Relaxed point defects in Li3InGeSe5 (Pna21)

Each is one defect in a periodic cell, named by the atoms that it adds and removes. Nearby atoms may have rearranged, and its site needn't be the most stable one. Unless it was free, the lattice is the bulk crystal's, which may come from another functional.

One interstitial Se atom (Ge8In8Li24Se41, charge -1, atomic moments summing to 0.6 μB), loosely relaxed in r2SCAN:
81
Lattice="-7.1865 0 6.682 -7.1865 0 -6.682 0 -20.7201 0" pbc="T T T"
Se -6.676 -8.053 -4.631
Se -9.732 -10.707 -4.282
Se -9.415 -1.997 -4.295
Se -9.642 -6.312 -4.217
Se -5.931 -20.517 -4.123
Se -9.73 -18.619 -4.131
Se -6.22 -12.433 -4.077
Se -5.905 -4.057 -4.053
Se -5.898 -16.655 -4.025
Se -9.478 -14.524 -4.029
Ge -4.741 -18.674 -3.394
Ge -8.446 -12.432 -3.408
Li -5.062 -10.226 -3.448
In -4.652 -6.282 -3.438
Li -8.348 -20.606 -3.338
Li -8.36 -16.688 -3.284
Li -4.775 -14.405 -3.337
Li -8.765 -8.606 -3.268
In -8.391 -4.218 -3.341
Li -4.661 -1.893 -3.335
Se -1.298 -8.284 -1.118
Se -11.93 -18.699 -0.963
Se -4.769 -18.709 -0.966
Se -1.126 -12.485 -0.967
Se -8.542 -12.303 -0.975
Se -4.906 -10.169 -0.903
Se -12.207 -10.136 -0.939
Se -12.246 -6.296 -0.889
Se -8.34 -16.697 -0.764
Se -4.756 -14.393 -0.789
Se -8.283 -8.232 -0.828
Se -4.901 -6.305 -0.805
Se -11.723 -2.06 -0.77
Se -4.478 -2.085 -0.814
Se -8.257 -0.225 -0.846
Se -1.123 -0.131 -0.771
Se -1.174 -16.742 -0.742
Se -11.967 -14.394 -0.717
Se -8.52 -4.138 -0.699
Se -1.098 -3.952 -0.679
Ge -13.512 -8.299 -0.302
Li -2.423 -10.355 -0.182
Ge -6.059 -8.311 -0.147
Li -2.362 -6.219 -0.135
Li -5.974 -4.049 -0.094
Ge -9.506 -2.026 -0.073
Li -9.541 -18.897 -0.007
Li -2.419 -18.856 0.048
In -13.083 -16.589 0.027
In -5.879 -16.564 0.004
In -9.487 -14.515 0.031
In -2.299 -14.535 0.025
Li -6.118 -12.235 -0.039
Ge -2.294 -1.997 -0.029
Li -13.073 -0.073 0.036
Li -5.856 -0.129 0.04
Li -13.208 -12.222 0.092
Li -9.81 -10.137 0.108
Li -13.028 -4.044 0.105
Li -9.824 -6.47 0.231
Se -11.03 -8.396 1.972
Se -6.04 -8.299 2.266
Se -9.492 -1.801 2.341
Se -5.769 -3.807 2.441
Se -9.749 -18.571 2.505
Se -6.098 -12.649 2.469
Se -5.941 -20.52 2.573
Se -5.874 -16.662 2.644
Se -9.47 -14.618 2.647
Se -9.582 -10.83 2.601
Se -9.295 -5.839 2.641
Li -8.538 -8.392 3.048
Li -4.981 -10.499 3.231
In -4.921 -6.126 3.199
Ge -4.739 -18.679 3.293
Ge -8.278 -12.603 3.269
Li -8.367 -20.497 3.388
Li -8.337 -16.723 3.412
Li -4.74 -14.491 3.436
In -8.16 -3.762 3.378
Li -4.56 -1.782 3.408

One interstitial Ge atom (Ge9In8Li24Se40, charge +4), loosely relaxed in r2SCAN:
81
Lattice="-7.1865 0 6.682 -7.1865 0 -6.682 0 -20.7201 0" pbc="T T T"
Li -8.396 -16.588 -4.406
Se -6.022 -8.254 -4.401
Se -9.459 -1.942 -4.43
Se -6.29 -12.49 -4.251
Se -9.687 -10.556 -4.218
Se -9.548 -6.276 -4.229
Se -5.95 -3.976 -4.226
Se -5.954 -20.427 -4.14
Se -5.815 -16.495 -4.005
Se -9.604 -14.423 -3.994
Se -9.801 -18.485 -3.583
Ge -8.462 -12.354 -3.49
Ge -4.86 -18.565 -3.416
Li -5.084 -10.393 -3.417
Li -8.386 -8.438 -3.407
In -4.842 -6.16 -3.415
In -8.392 -4.136 -3.429
Li -4.736 -1.929 -3.365
Li -4.85 -14.214 -3.214
Li -8.344 -0.035 -3.139
Li -2.109 -18.671 -1.767
Se -8.281 -12.257 -1.081
Se -4.643 -18.66 -1.006
Se -1.29 -12.28 -0.985
Se -4.715 -10.098 -0.955
Li -9.656 -18.82 -0.921
Se -12.237 -18.744 -0.854
Se -8.094 -8.123 -0.901
Se -4.535 -2.108 -0.874
Se -11.68 -2.044 -0.914
Se -12.084 -14.254 -0.804
Se -11.967 -6.279 -0.82
Se -4.731 -6.24 -0.802
Se -8.353 -3.996 -0.803
Se -1.136 -4.008 -0.812
Se -1.151 -0.13 -0.836
Se -4.833 -14.219 -0.718
Se -11.89 -10.152 -0.724
Se -8.27 -0.136 -0.678
Se -1.264 -16.678 -0.431
Se -8.409 -16.51 -0.364
In -5.789 -16.487 -0.184
Li -9.419 -10.079 -0.175
Ge -5.894 -8.238 -0.193
Ge -2.349 -2.08 -0.156
Ge -13.115 -8.257 -0.122
Li -2.241 -6.257 -0.081
Li -9.488 -6.187 -0.102
Li -13.006 -4.054 -0.075
Ge -9.507 -2.03 -0.112
Li -5.835 -0.13 -0.14
In -13.092 -16.453 0.009
Li -13.326 -12.07 -0.025
Li -6.01 -11.983 0.037
Li -2.382 -10.052 -0.015
Li -5.889 -4.093 -0.041
Li -13.131 -0.273 0.048
In -2.384 -14.367 0.076
In -9.878 -13.637 0.345
Li -2.334 -19.434 0.848
Ge -8.456 -16.823 1.98
Se -10.026 -11.501 2.147
Se -5.882 -8.34 2.233
Se -9.599 -2.035 2.304
Se -5.835 -20.578 2.418
Se -9.697 -18.833 2.393
Se -9.591 -6.292 2.416
Se -6.197 -12.38 2.539
Se -5.964 -4.009 2.477
Se -6.064 -16.7 2.568
Se -9.462 -14.807 2.767
In -4.814 -6.187 3.24
In -8.42 -4.169 3.237
Li -8.157 -8.138 3.261
Li -4.61 -1.994 3.265
Li -8.096 -0.348 3.331
Li -4.862 -14.301 3.358
Ge -8.311 -12.53 3.352
Ge -4.898 -18.792 3.453
Li -4.821 -10.34 3.468
Se -8.102 -8.249 5.73

One interstitial Ge atom (Ge9In8Li24Se40, charge +2), relaxed in r2SCAN:
81
Lattice="-7.1865 0 6.682 -7.1865 0 -6.682 0 -20.7201 0" pbc="T T T"
Se -5.961 -8.367 -4.349
Se -9.51 -2.027 -4.286
Se -6.246 -12.491 -4.207
Se -9.629 -10.546 -4.187
Se -5.973 -20.602 -4.077
Se -9.829 -18.635 -4.08
Se -5.912 -16.677 -4.08
Se -9.583 -14.4 -4.071
Se -9.549 -6.357 -4.122
Se -5.951 -4.064 -4.121
Ge -4.856 -18.71 -3.418
Li -8.461 -16.583 -3.382
Li -4.843 -14.375 -3.372
Ge -8.429 -12.364 -3.444
Li -4.868 -10.491 -3.361
In -8.406 -4.206 -3.363
Li -8.422 -20.607 -3.317
Li -8.319 -8.528 -3.348
In -4.835 -6.275 -3.341
Li -4.714 -1.988 -3.328
Se -12.271 -18.715 -1.022
Se -4.889 -18.644 -0.985
Se -8.434 -12.317 -1.018
Se -1.213 -12.306 -1.02
Se -8.126 -8.192 -0.851
Se -0.94 -8.193 -0.856
Se -8.446 -16.606 -0.823
Se -12.035 -14.353 -0.812
Se -4.809 -14.222 -0.848
Se -4.744 -10.151 -0.842
Se -11.925 -10.134 -0.835
Se -4.469 -2.294 -0.838
Se -11.69 -2.038 -0.801
Se -1.322 -16.63 -0.73
Se -11.959 -6.291 -0.719
Se -4.772 -6.31 -0.721
Se -1.117 -4.066 -0.668
Se -8.345 -4.004 -0.708
Se -1.194 -0.166 -0.684
Se -8.351 -0.113 -0.665
Li -9.95 -18.718 -0.18
Li -5.726 -0.311 -0.192
In -5.946 -16.359 -0.146
Ge -13.131 -8.308 -0.087
Ge -5.94 -8.32 -0.093
In -13.223 -16.465 -0.041
In -9.575 -14.386 -0.008
In -2.356 -14.363 0.006
Li -13.229 -12.139 -0.019
Li -6.093 -12.095 0.005
Li -9.509 -10.165 -0.016
Li -2.321 -10.174 -0.023
Li -9.478 -6.267 0.016
Li -2.293 -6.28 0.031
Li -13.008 -4.088 0.025
Ge -2.306 -2.097 -0.027
Li -2.484 -18.82 0.068
Li -5.877 -4.181 0.072
Ge -9.545 -2.108 0.054
Li -13.162 -0.183 0.089
Ge -7.529 -19.081 1.057
Se -5.957 -8.377 2.33
Se -9.525 -2.063 2.434
Se -6.04 -20.551 2.491
Se -6.004 -16.659 2.533
Se -6.225 -12.483 2.484
Se -9.625 -10.543 2.497
Se -9.561 -6.357 2.544
Se -9.713 -18.592 2.562
Se -9.565 -14.393 2.603
Se -5.959 -4.089 2.578
Ge -8.411 -12.354 3.236
Ge -4.837 -18.611 3.283
Li -4.862 -14.378 3.348
Li -4.859 -10.485 3.336
Li -8.32 -8.518 3.327
In -4.824 -6.297 3.348
Li -8.465 -16.51 3.436
In -8.399 -4.253 3.391
Li -4.656 -2.096 3.359
Li -8.54 -20.715 3.547

One interstitial Ge atom (Ge9In8Li24Se40, charge +3, atomic moments summing to 0.7 μB), loosely relaxed in r2SCAN:
81
Lattice="-7.1865 0 6.682 -7.1865 0 -6.682 0 -20.7201 0" pbc="T T T"
Li -8.443 -16.612 -4.402
Se -6 -8.278 -4.398
Se -9.522 -1.973 -4.444
Se -6.141 -20.506 -4.17
Se -6.229 -12.462 -4.236
Se -9.65 -10.552 -4.206
Se -9.551 -6.302 -4.219
Se -5.972 -3.994 -4.225
Se -5.897 -16.566 -3.993
Se -9.569 -14.39 -4.025
Ge -4.962 -18.68 -3.451
Se -9.657 -18.595 -3.538
Ge -8.404 -12.352 -3.489
Li -4.982 -10.407 -3.414
Li -8.362 -8.458 -3.406
In -4.85 -6.169 -3.416
In -8.418 -4.14 -3.444
Li -4.798 -1.893 -3.4
Li -4.836 -14.307 -3.296
Li -8.425 -0.108 -3.079
Li -2.219 -18.645 -1.864
Se -8.303 -12.261 -1.081
Se -4.703 -18.674 -1.032
Se -1.276 -12.272 -0.988
Se -12.181 -18.673 -0.882
Se -4.719 -10.105 -0.929
Se -8.092 -8.12 -0.902
Se -4.55 -2.098 -0.9
Se -11.694 -2.028 -0.926
Se -1.175 -0.122 -0.897
Li -9.601 -18.766 -0.822
Se -4.824 -14.208 -0.806
Se -11.898 -10.14 -0.763
Se -11.979 -6.268 -0.811
Se -4.735 -6.241 -0.798
Se -8.377 -3.999 -0.81
Se -1.15 -4.001 -0.807
Se -12.049 -14.253 -0.728
Se -8.263 -0.162 -0.609
Se -1.287 -16.685 -0.461
Se -8.387 -16.478 -0.219
In -5.765 -16.47 -0.174
Li -9.42 -10.098 -0.187
Ge -5.895 -8.244 -0.181
Ge -2.362 -2.053 -0.18
Ge -13.118 -8.264 -0.126
Li -9.496 -6.193 -0.091
Li -2.248 -6.249 -0.07
Li -5.899 -4.08 -0.05
Li -13.02 -4.027 -0.078
Ge -9.534 -2.037 -0.087
Li -5.815 -0.12 -0.073
In -13.114 -16.449 0.032
In -2.398 -14.363 0.036
Li -13.304 -12.078 -0.016
Li -6.021 -12.035 0.027
Li -2.369 -10.079 -0.005
Li -13.137 -0.188 -0.003
In -9.766 -13.778 0.352
Li -2.278 -19.36 0.804
Se -9.96 -11.449 2.108
Ge -8.288 -16.905 2.199
Se -5.888 -8.343 2.245
Se -9.93 -18.896 2.325
Se -9.636 -2.092 2.324
Se -5.893 -20.404 2.441
Se -9.589 -6.319 2.429
Se -5.634 -16.538 2.54
Se -6.202 -12.428 2.532
Se -5.965 -4.002 2.476
Se -9.45 -14.79 2.825
In -4.818 -6.187 3.244
In -8.414 -4.19 3.248
Li -4.7 -1.879 3.239
Li -8.26 -0.189 3.201
Ge -8.333 -12.585 3.345
Li -8.191 -8.227 3.255
Ge -4.789 -18.654 3.417
Li -4.83 -10.396 3.418
Li -4.774 -14.235 3.455
Se -8.111 -8.237 5.74

One interstitial Ge atom (Ge9In8Li24Se40, charge +1, atomic moments summing to 0.6 μB), relaxed in r2SCAN:
81
Lattice="-7.1865 0 6.682 -7.1865 0 -6.682 0 -20.7201 0" pbc="T T T"
Se -5.952 -8.365 -4.341
Se -9.538 -2.037 -4.285
Se -6.249 -12.448 -4.203
Se -9.631 -10.517 -4.18
Se -6.05 -20.625 -4.061
Se -6.019 -16.623 -4.107
Se -9.605 -14.369 -4.102
Se -9.538 -6.349 -4.113
Se -5.944 -4.059 -4.112
Se -9.801 -18.612 -4.031
Ge -8.438 -12.355 -3.453
Ge -4.839 -18.707 -3.446
Li -8.471 -16.541 -3.376
Li -4.91 -14.415 -3.395
Li -8.431 -20.623 -3.297
Li -4.859 -10.484 -3.347
Li -8.311 -8.515 -3.338
In -4.831 -6.259 -3.338
In -8.401 -4.179 -3.343
Li -4.738 -1.928 -3.324
Se -12.253 -18.699 -0.997
Se -8.448 -12.317 -1.027
Se -1.222 -12.323 -1.023
Se -4.793 -18.634 -0.94
Se -4.838 -14.257 -0.854
Se -8.422 -16.59 -0.823
Se -1.328 -16.641 -0.799
Se -12.038 -14.349 -0.83
Se -4.752 -10.159 -0.828
Se -11.934 -10.145 -0.831
Se -8.13 -8.201 -0.834
Se -0.947 -8.204 -0.841
Se -4.489 -2.267 -0.827
Se -11.698 -2.045 -0.794
Se -11.961 -6.299 -0.713
Se -4.778 -6.312 -0.714
Se -1.128 -4.065 -0.669
Se -8.365 -4.015 -0.695
Se -1.194 -0.171 -0.694
Se -8.289 -0.141 -0.669
Li -9.898 -18.721 -0.225
Li -5.671 -0.218 -0.152
In -5.907 -16.443 -0.119
Ge -13.132 -8.314 -0.083
Ge -5.94 -8.323 -0.082
In -13.247 -16.464 -0.015
In -9.581 -14.412 -0.024
In -2.386 -14.408 -0.04
Li -13.235 -12.169 -0.024
Li -6.097 -12.14 -0.015
Li -9.515 -10.185 -0.014
Li -2.322 -10.195 -0.02
Li -9.477 -6.262 0.03
Li -2.292 -6.271 0.037
Li -13.014 -4.077 0.031
Ge -9.539 -2.067 0.04
Ge -2.32 -2.084 -0.03
Li -2.457 -18.805 0.113
Li -5.892 -4.159 0.064
Li -13.162 -0.172 0.132
Ge -7.48 -19.043 1.061
Se -5.95 -8.373 2.343
Se -9.611 -18.704 2.391
Se -9.535 -2.055 2.434
Se -5.988 -20.567 2.532
Se -6.243 -12.481 2.476
Se -9.624 -10.542 2.503
Se -5.992 -16.651 2.567
Se -9.591 -14.402 2.594
Se -9.552 -6.358 2.561
Se -5.961 -4.086 2.579
Ge -8.43 -12.378 3.235
Ge -4.822 -18.617 3.306
Li -8.504 -16.612 3.344
Li -4.881 -14.391 3.336
Li -4.862 -10.497 3.333
Li -8.315 -8.522 3.337
In -4.815 -6.279 3.35
In -8.409 -4.219 3.389
Li -4.682 -2.055 3.368
Li -8.478 -20.701 3.511

One interstitial In atom (Ge8In9Li24Se40, charge +3), loosely relaxed in r2SCAN:
81
Lattice="-7.1865 0 6.682 -7.1865 0 -6.682 0 -20.7201 0" pbc="T T T"
Se -5.972 -8.328 -4.369
Se -9.562 -2.023 -4.313
Se -6.207 -12.468 -4.227
Se -9.613 -10.527 -4.189
Se -9.567 -6.362 -4.161
Se -5.947 -4.03 -4.182
Se -5.987 -20.514 -4.099
Se -5.88 -16.541 -4.056
Se -9.545 -14.375 -4.078
Se -9.716 -18.565 -4.018
Ge -8.39 -12.335 -3.466
In -8.409 -4.207 -3.477
Li -8.476 -20.674 -3.393
Ge -4.886 -18.578 -3.405
Li -8.402 -16.5 -3.423
Li -4.868 -10.441 -3.369
Li -8.316 -8.5 -3.36
In -4.851 -6.244 -3.352
Li -4.779 -14.265 -3.276
Li -4.752 -2.057 -3.188
Se -4.762 -18.622 -1.011
Se -8.341 -12.279 -1.028
Se -1.218 -12.267 -1.008
Se -12.056 -18.604 -0.947
Se -4.733 -10.083 -0.859
Se -8.132 -8.145 -0.875
Se -1.215 -16.627 -0.774
Se -8.353 -16.483 -0.835
Se -4.798 -14.275 -0.767
Se -11.99 -14.248 -0.847
Se -11.905 -10.061 -0.85
Se -8.371 -4.004 -0.792
Se -8.271 -0.117 -0.792
Se -1.358 -0.119 -0.809
Se -11.99 -6.218 -0.732
Se -4.806 -6.236 -0.737
Se -1.243 -4.001 -0.674
Se -4.656 -2.126 -0.729
Se -11.709 -1.839 -0.67
In -9.545 -18.634 -0.174
Ge -13.138 -8.251 -0.105
Ge -5.948 -8.263 -0.11
Li -13.422 -20.698 -0.003
In -5.822 -16.461 -0.004
In -13.16 -16.331 -0.008
In -2.31 -14.36 -0.011
Li -6.008 -12.057 0.037
Li -13.233 -12.037 -0.03
Li -9.483 -10.129 -0.046
Li -2.321 -10.115 -0.02
Li -9.525 -6.258 -0.008
Li -2.339 -6.282 -0.003
Li -13.081 -4.005 -0.043
Ge -9.492 -2.1 -0.044
Ge -2.449 -2.038 -0.044
Li -2.4 -18.744 0.118
In -9.592 -14.211 0.071
Li -5.918 -4.13 0.127
Li -5.771 -0.036 0.06
Li -11.041 -0.231 1.446
Se -5.979 -8.315 2.312
Se -9.476 -2.046 2.367
Se -9.791 -18.714 2.467
Se -6.199 -12.43 2.512
Se -9.637 -10.574 2.461
Se -9.576 -6.338 2.515
Se -5.929 -20.499 2.573
Se -5.91 -16.627 2.615
Se -9.518 -14.413 2.641
Se -5.945 -3.995 2.647
Ge -4.765 -18.63 3.227
Li -4.817 -14.341 3.296
Ge -8.382 -12.33 3.259
Li -4.851 -10.405 3.33
Li -8.345 -8.522 3.293
In -4.83 -6.251 3.339
Li -8.388 -16.584 3.355
In -8.377 -4.293 3.403
Li -4.709 -1.879 3.425
Li -8.299 -0.02 3.399
Se -8.128 -8.158 5.788

One interstitial In atom (Ge8In9Li24Se40, charge +1), loosely relaxed in r2SCAN:
81
Lattice="-7.1865 0 6.682 -7.1865 0 -6.682 0 -20.7201 0" pbc="T T T"
Se -5.947 -8.366 -4.347
Se -9.54 -2.083 -4.313
Se -6.249 -12.446 -4.175
Se -9.636 -10.516 -4.175
Se -6.012 -20.575 -4.104
Se -9.769 -18.588 -4.06
Se -5.987 -16.653 -4.069
Se -9.598 -14.367 -4.082
Se -9.541 -6.376 -4.143
Se -5.942 -4.064 -4.108
Li -8.444 -20.656 -3.406
Ge -4.838 -18.702 -3.385
Li -8.461 -16.535 -3.359
Li -4.898 -14.415 -3.403
Ge -8.441 -12.345 -3.435
In -8.399 -4.217 -3.351
Li -4.699 -1.908 -3.398
Li -4.854 -10.476 -3.341
Li -8.306 -8.517 -3.347
In -4.826 -6.261 -3.34
Se -12.221 -18.7 -0.976
Se -8.459 -12.297 -1.009
Se -1.219 -12.317 -1.012
Se -5.1 -18.666 -0.901
Se -4.799 -14.218 -0.868
Se -4.483 -2.336 -0.904
Se -1.34 -16.659 -0.769
Se -8.454 -16.521 -0.816
Se -12.089 -14.349 -0.773
Se -11.94 -10.16 -0.83
Se -4.753 -10.166 -0.826
Se -8.13 -8.217 -0.845
Se -0.953 -8.223 -0.84
Se -8.34 -0.273 -0.838
Se -11.972 -6.315 -0.73
Se -4.781 -6.323 -0.718
Se -8.409 -4.102 -0.706
Se -1.118 -4.073 -0.707
Se -11.752 -2.106 -0.747
Se -1.263 -0.161 -0.679
Li -9.879 -18.77 -0.204
In -5.956 -16.305 -0.062
Ge -13.137 -8.325 -0.089
Ge -5.943 -8.33 -0.084
Ge -2.338 -2.12 -0.052
Li -5.766 -0.439 -0.06
In -13.25 -16.502 0.012
In -9.625 -14.365 0
In -2.354 -14.406 -0.016
Li -13.251 -12.151 0.011
Li -6.103 -12.129 -0.007
Li -9.526 -10.173 -0.006
Li -2.333 -10.199 -0.01
Li -9.507 -6.315 0.034
Li -2.291 -6.273 0.009
Li -5.925 -4.183 0.034
Ge -9.556 -2.118 -0.023
Li -2.625 -18.827 0.079
Li -13.035 -4.13 0.052
Li -13.191 -0.163 0.075
In -7.421 -19.004 1.023
Se -5.958 -8.382 2.338
Se -9.484 -2.039 2.382
Se -9.71 -18.649 2.495
Se -6.239 -12.505 2.478
Se -9.617 -10.544 2.509
Se -5.875 -20.656 2.635
Se -5.925 -16.621 2.616
Se -9.587 -14.4 2.616
Se -9.548 -6.357 2.562
Se -5.942 -4.085 2.551
Ge -8.424 -12.378 3.247
Ge -4.774 -18.654 3.323
Li -4.869 -10.503 3.33
Li -8.316 -8.517 3.339
In -4.815 -6.287 3.328
Li -8.463 -16.585 3.369
Li -4.854 -14.37 3.399
In -8.394 -4.21 3.352
Li -4.642 -2.091 3.435
Li -8.438 -20.696 3.521

One interstitial In atom (Ge8In9Li24Se40, charge +2, atomic moments summing to 0.7 μB), loosely relaxed in r2SCAN:
81
Lattice="-7.1865 0 6.682 -7.1865 0 -6.682 0 -20.7201 0" pbc="T T T"
Se -5.952 -8.326 -4.365
Se -9.59 -2.047 -4.322
Se -6.208 -12.427 -4.198
Se -9.61 -10.487 -4.194
Se -9.558 -6.359 -4.166
Se -5.946 -4.029 -4.16
Se -5.969 -20.554 -4.133
Se -5.93 -16.556 -4.064
Se -9.569 -14.322 -4.099
Se -9.715 -18.565 -3.9
Li -8.404 -16.444 -3.476
Ge -8.399 -12.304 -3.459
Li -8.418 0.001 -3.471
Li -4.849 -10.434 -3.356
Li -8.302 -8.486 -3.363
In -8.407 -4.2 -3.447
Ge -4.826 -18.605 -3.337
Li -4.845 -14.335 -3.311
In -4.843 -6.233 -3.346
Li -4.761 -1.986 -3.229
Se -1.192 -12.279 -1.021
Se -8.378 -12.238 -1.025
Se -12.04 -18.616 -0.921
Se -8.277 -16.353 -0.906
Se -11.912 -10.067 -0.855
Se -8.123 -8.153 -0.872
Se -0.949 -8.167 -0.877
Se -8.202 -0.275 -0.896
Se -4.831 -18.637 -0.812
Se -1.236 -16.646 -0.773
Se -11.999 -14.264 -0.822
Se -4.785 -14.286 -0.782
Se -4.733 -10.094 -0.846
Se -8.404 -4.101 -0.773
Se -4.663 -2.128 -0.753
Se -1.396 -0.093 -0.802
Se -11.999 -6.222 -0.732
Se -4.795 -6.245 -0.729
Se -1.23 -3.984 -0.693
Se -11.698 -1.872 -0.668
In -9.389 -18.645 -0.349
Ge -13.141 -8.257 -0.105
Ge -5.941 -8.269 -0.1
Ge -9.47 -2.132 -0.066
Ge -2.462 -2.029 -0.058
Li -13.439 -20.697 -0.009
In -13.162 -16.37 0.025
In -2.312 -14.372 -0.038
Li -13.213 -12.07 -0.013
Li -6.017 -12.103 -0.01
Li -9.494 -10.123 -0.032
Li -2.313 -10.146 -0.029
Li -9.546 -6.303 0.021
Li -2.319 -6.256 -0.008
Li -13.077 -3.995 -0.017
In -5.815 -16.452 0.083
In -9.584 -14.23 0.05
Li -5.933 -4.126 0.096
Li -5.799 -0.065 0.143
Li -2.469 -18.731 0.21
Li -11.016 -0.122 1.373
Se -9.752 -18.694 2.269
Se -5.972 -8.318 2.32
Se -9.458 -2.016 2.35
Se -6.203 -12.441 2.479
Se -9.622 -10.556 2.476
Se -9.565 -6.324 2.541
Se -5.945 -20.513 2.642
Se -9.535 -14.403 2.634
Se -5.938 -3.998 2.626
Se -5.933 -16.603 2.7
Ge -8.383 -12.344 3.245
Ge -4.795 -18.625 3.292
Li -8.445 -16.654 3.329
Li -4.828 -14.333 3.337
Li -4.849 -10.426 3.315
Li -8.334 -8.511 3.307
In -4.822 -6.241 3.331
Li -8.36 -20.606 3.368
In -8.38 -4.234 3.381
Li -4.716 -1.874 3.451

Se in place of one Li atom (Ge8In8Li23Se41, charge +1), relaxed in r2SCAN:
80
Lattice="-7.1865 0 6.682 -7.1865 0 -6.682 0 -20.7201 0" pbc="T T T"
Se -5.949 -8.381 -4.339
Se -9.579 -2.089 -4.262
Se -9.771 -18.528 -4.203
Se -5.972 -16.676 -4.176
Se -6.215 -12.48 -4.211
Se -9.608 -10.54 -4.178
Se -9.559 -14.398 -4.116
Se -9.544 -6.354 -4.108
Se -5.934 -4.083 -4.088
Se -6.091 -20.625 -3.798
Ge -8.406 -12.38 -3.463
Ge -4.789 -18.593 -3.441
Li -4.857 -14.434 -3.396
Li -8.696 -20.603 -3.291
Li -8.444 -16.565 -3.347
Li -4.849 -10.505 -3.348
Li -8.31 -8.53 -3.335
In -4.817 -6.296 -3.326
In -8.387 -4.216 -3.302
Li -4.639 -2.046 -3.296
Se -12.075 -18.673 -1.099
Se -4.817 -18.646 -1.036
Se -8.397 -12.338 -1.038
Se -1.231 -12.33 -1.036
Se -1.208 -16.615 -0.88
Se -4.815 -14.342 -0.866
Se -11.643 -2.318 -0.865
Se -8.436 -16.661 -0.819
Se -11.993 -14.303 -0.838
Se -11.932 -10.154 -0.834
Se -4.749 -10.137 -0.829
Se -8.144 -8.21 -0.831
Se -0.955 -8.224 -0.833
Se -4.556 -2.053 -0.79
Se -8.379 -0.167 -0.797
Se -11.996 -6.301 -0.71
Se -4.795 -6.29 -0.705
Se -8.35 -4.078 -0.67
Se -1.22 -4.067 -0.709
Se -1.171 -0.189 -0.65
In -13.096 -16.511 -0.158
Li -9.725 -18.804 -0.082
In -5.975 -16.485 -0.073
In -9.532 -14.438 -0.054
In -2.352 -14.446 -0.059
Ge -13.137 -8.332 -0.085
Ge -5.954 -8.314 -0.077
Li -2.456 -18.639 -0.001
Li -13.247 -12.17 -0.026
Li -6.036 -12.186 -0.038
Li -9.503 -10.223 -0.019
Li -2.326 -10.217 -0.013
Li -9.519 -6.295 0.034
Li -2.318 -6.31 0.038
Li -5.868 -4.082 0.049
Ge -9.463 -2.055 -0.039
Ge -2.407 -2.142 0.029
Li -5.93 -0.03 -0.02
Li -13.126 -4.157 0.085
Se -13.436 -0.691 0.555
Se -5.951 -8.344 2.349
Se -9.488 -1.994 2.384
Se -5.952 -20.452 2.469
Se -9.81 -18.691 2.47
Se -5.96 -16.579 2.547
Se -6.222 -12.448 2.468
Se -9.62 -10.546 2.499
Se -9.556 -14.407 2.567
Se -9.543 -6.353 2.565
Se -5.94 -4.021 2.597
Ge -4.793 -18.566 3.209
Ge -8.412 -12.38 3.222
Li -8.302 -20.579 3.326
Li -8.465 -16.63 3.256
Li -4.85 -14.373 3.31
Li -4.847 -10.476 3.328
Li -8.312 -8.535 3.344
In -4.827 -6.241 3.349
In -8.406 -4.191 3.314
Li -4.792 -1.807 3.313

Se in place of one Li atom (Ge8In8Li23Se41, charge +3), relaxed in r2SCAN:
80
Lattice="-7.1865 0 6.682 -7.1865 0 -6.682 0 -20.7201 0" pbc="T T T"
Se -5.94 -8.387 -4.347
Se -9.549 -2.109 -4.259
Se -9.804 -18.57 -4.195
Se -6.244 -12.483 -4.215
Se -9.649 -10.552 -4.159
Se -9.546 -6.403 -4.151
Se -5.991 -16.658 -4.122
Se -9.577 -14.407 -4.096
Se -5.947 -4.08 -4.075
Se -6.026 -20.618 -4.03
Ge -8.428 -12.387 -3.452
Ge -4.76 -18.544 -3.436
Li -4.863 -14.387 -3.363
Li -8.3 -8.552 -3.37
Li -8.646 -20.63 -3.349
Li -8.491 -16.566 -3.334
Li -4.877 -10.52 -3.343
In -4.818 -6.306 -3.319
In -8.399 -4.284 -3.336
Li -4.623 -2.076 -3.326
Se -4.906 -18.721 -1.054
Se -11.856 -18.509 -1.06
Se -8.404 -12.325 -1.028
Se -1.235 -12.328 -1.028
Se -11.989 -14.299 -0.854
Se -8.122 -8.206 -0.868
Se -0.933 -8.235 -0.856
Se -8.439 -16.634 -0.816
Se -1.223 -16.639 -0.835
Se -4.807 -14.36 -0.838
Se -11.899 -10.15 -0.819
Se -4.719 -10.131 -0.816
Se -4.528 -2.034 -0.81
Se -8.312 -0.19 -0.838
Se -11.973 -6.308 -0.73
Se -4.81 -6.27 -0.706
Se -8.516 -4.097 -0.688
Se -1.202 -4.098 -0.715
Se -11.746 -2.141 -0.723
Se -1.253 -0.21 -0.683
In -5.986 -16.488 -0.084
In -13.152 -16.421 -0.085
Ge -13.125 -8.33 -0.089
Ge -5.944 -8.309 -0.086
Li -9.502 -18.798 0.004
Li -2.526 -18.644 -0.024
In -9.536 -14.411 -0.026
In -2.349 -14.426 -0.031
Li -13.247 -12.165 -0.037
Li -6.037 -12.181 -0.049
Li -9.47 -10.195 -0.018
Li -2.3 -10.202 -0.005
Li -2.338 -6.346 0.001
Li -5.942 -4.083 0.016
Ge -9.428 -2.017 0.009
Li -9.544 -6.377 0.06
Li -13.14 -4.23 0.106
Ge -2.404 -2.226 0.05
Li -5.917 -0.103 0.101
Se -13.24 -0.187 0.206
Se -5.965 -8.373 2.335
Se -9.461 -2 2.399
Se -9.776 -18.638 2.523
Se -6.246 -12.469 2.466
Se -9.656 -10.555 2.51
Se -6.004 -20.522 2.603
Se -5.976 -16.637 2.558
Se -9.584 -14.406 2.589
Se -9.544 -6.373 2.573
Se -5.91 -4.041 2.587
Ge -4.824 -18.615 3.181
Ge -8.431 -12.384 3.229
Li -8.457 -16.566 3.311
Li -4.866 -14.394 3.293
Li -4.884 -10.505 3.329
Li -8.315 -8.551 3.324
In -4.819 -6.295 3.328
In -8.374 -4.23 3.296
Li -4.774 -1.874 3.316
Li -8.388 -20.585 3.351
